Relaxed surfaces of PtRu2Sn6 (P-3m1)

Miller indices refer to the conventional cell with roughly a = 4.5 Å, c = 11.0 Å. A slab's termination, or an adsorbate's site, needn't be the most stable one. Unless it was free, the lattice is the bulk crystal's, which may come from another functional.

A (0001) slab (1 Pt, 2 Ru and 6 Sn atoms), relaxed in RPBE with the first 3 atoms held:
9
Lattice="4.5831 0 0 -2.2915 3.9691 0 0 0 23.7426" pbc="T T F"
Sn 0 0 11.165
Ru 0 2.646 11.894
Sn 2.292 1.323 12.969
Sn 2.292 1.323 7.165
Pt 0 0 8.255
Sn 0 2.646 9.138
Sn 0 2.646 14.752
Ru 2.292 1.323 15.702
Sn 0 0 16.56

A (0001) slab with CO added as an adsorbate (1 C, 1 O, 3 Pt, 6 Ru and 18 Sn atoms), relaxed in RPBE with the first 18 atoms held:
29
Lattice="0 7.9382 0 -6.8746 3.9691 0 0 0 23.7426" pbc="T T F"
Sn -2.292 1.323 5.915
Sn -4.583 5.292 5.915
Sn 0 5.292 5.915
Pt 0 0 7.005
Pt -2.292 3.969 7.005
Pt -4.583 7.938 7.005
Sn -4.583 2.646 7.888
Sn 0 2.646 7.888
Sn -2.292 6.615 7.888
Sn 0 0 9.915
Sn -2.292 3.969 9.915
Sn -4.583 7.938 9.915
Ru -4.583 2.646 10.644
Ru 0 2.646 10.644
Ru -2.292 6.615 10.644
Sn -2.292 1.323 11.719
Sn -4.583 5.292 11.719
Sn 0 5.292 11.719
Sn -4.583 2.703 13.48
Sn -6.826 6.587 13.48
Sn -2.341 6.587 13.48
Ru -2.292 1.323 14.438
Ru 0 5.292 14.438
Ru -4.583 5.292 14.848
Sn -2.199 3.915 15.306
Sn -0.093 7.884 15.306
Sn -4.583 8.045 15.306
C -4.582 5.29 16.717
O -4.581 5.289 17.891

A (0001) slab (3 Pt, 6 Ru and 18 Sn atoms), relaxed in RPBE with the first 18 atoms held:
27
Lattice="0 7.9382 0 -6.8746 3.9691 0 0 0 23.7426" pbc="T T F"
Sn -2.292 1.323 5.915
Sn -4.583 5.292 5.915
Sn 0 5.292 5.915
Pt 0 0 7.005
Pt -2.292 3.969 7.005
Pt -4.583 7.938 7.005
Sn -4.583 2.646 7.888
Sn 0 2.646 7.888
Sn -2.292 6.615 7.888
Sn 0 0 9.915
Sn -2.292 3.969 9.915
Sn -4.583 7.938 9.915
Ru -4.583 2.646 10.644
Ru 0 2.646 10.644
Ru -2.292 6.615 10.644
Sn -2.292 1.323 11.719
Sn -4.583 5.292 11.719
Sn 0 5.292 11.719
Sn -0.002 2.647 13.482
Sn -2.289 6.616 13.482
Sn -4.583 10.581 13.482
Ru -2.292 1.323 14.443
Ru -4.583 5.292 14.437
Ru 0 5.292 14.443
Sn -6.873 3.97 15.309
Sn -2.293 3.97 15.309
Sn -4.583 7.936 15.309

A (01-11) slab (2 Pt, 4 Ru and 12 Sn atoms), relaxed in RPBE:
18
Lattice="4.5831 0 0 -2.2915 11.997 0 0 0 20.1354" pbc="T T F"
Sn 0.002 2.813 7.274
Sn 2.293 6.609 7.338
Sn 0 10.578 7.276
Ru 2.293 3.974 8.244
Ru 0.003 7.997 8.23
Pt -2.288 11.981 8.281
Sn 2.293 1.354 9.029
Sn -0.002 5.353 9.176
Sn 2.293 9.271 9.175
Sn 2.29 4.039 10.96
Sn 0.002 7.957 10.96
Sn 2.29 11.956 11.107
Pt 2.288 1.329 11.854
Ru -0.003 5.313 11.905
Ru 2.29 9.337 11.891
Sn 2.29 6.701 12.798
Sn 0 2.732 12.859
Sn -0.002 10.497 12.861

A (01-11) slab with CO added as an adsorbate (1 C, 1 O, 4 Pt, 8 Ru and 24 Sn atoms), relaxed in RPBE with the first 18 atoms held:
38
Lattice="9.1662 0 0 -2.2915 11.997 0 0 0 20.1354" pbc="T T F"
Sn 0.002 2.813 6.024
Sn 4.585 2.813 6.024
Sn 0 10.578 6.026
Sn 4.583 10.578 6.026
Sn 2.293 6.609 6.088
Sn 6.876 6.609 6.088
Ru 2.293 3.974 6.994
Ru 6.876 3.974 6.994
Ru 0.003 7.997 6.98
Ru 4.586 7.997 6.98
Pt -2.288 11.981 7.031
Pt 2.295 11.981 7.031
Sn 2.293 1.354 7.779
Sn 6.876 1.354 7.779
Sn -0.002 5.353 7.926
Sn 4.581 5.353 7.926
Sn 2.293 9.271 7.925
Sn 6.876 9.271 7.925
Sn 2.254 4.054 9.734
Sn 6.907 4.059 9.731
Sn 0.001 7.928 9.74
Sn 4.582 7.982 9.667
Sn 2.295 11.935 9.842
Sn 6.869 11.923 9.81
Pt 2.295 1.301 10.61
Pt 6.873 1.31 10.605
Ru 4.583 5.295 10.669
Ru 2.293 9.324 10.66
Ru 6.87 9.337 10.66
Ru -0.006 5.307 11.029
Sn 2.401 6.738 11.55
Sn 6.77 6.748 11.549
Sn 0.006 2.58 11.617
Sn 4.584 2.719 11.55
Sn 0.002 10.498 11.598
Sn 4.581 10.481 11.621
C 0 5.386 12.894
O 0.002 5.419 14.07

A (01-11) slab (4 Pt, 8 Ru and 24 Sn atoms), relaxed in RPBE with the first 18 atoms held:
36
Lattice="9.1662 0 0 -2.2915 11.997 0 0 0 20.1354" pbc="T T F"
Sn 0.002 2.813 6.024
Sn 4.585 2.813 6.024
Sn 0 10.578 6.026
Sn 4.583 10.578 6.026
Sn 2.293 6.609 6.088
Sn 6.876 6.609 6.088
Ru 2.293 3.974 6.994
Ru 6.876 3.974 6.994
Ru 0.003 7.997 6.98
Ru 4.586 7.997 6.98
Pt -2.288 11.981 7.031
Pt 2.295 11.981 7.031
Sn 2.293 1.354 7.779
Sn 6.876 1.354 7.779
Sn -0.002 5.353 7.926
Sn 4.581 5.353 7.926
Sn 2.293 9.271 7.925
Sn 6.876 9.271 7.925
Sn 2.287 4.05 9.716
Sn 6.872 4.049 9.716
Sn 0 7.957 9.712
Sn 4.583 7.957 9.712
Sn 2.289 11.954 9.856
Sn 6.874 11.953 9.855
Pt 2.29 1.328 10.6
Pt 6.874 1.325 10.599
Ru 2.29 9.336 10.646
Ru 6.874 9.336 10.647
Ru -0.004 5.313 10.66
Ru 4.58 5.311 10.659
Sn 2.299 6.696 11.549
Sn 6.876 6.697 11.549
Sn 0.003 2.729 11.603
Sn 4.587 2.729 11.603
Sn 0.001 10.485 11.611
Sn 4.584 10.483 11.61
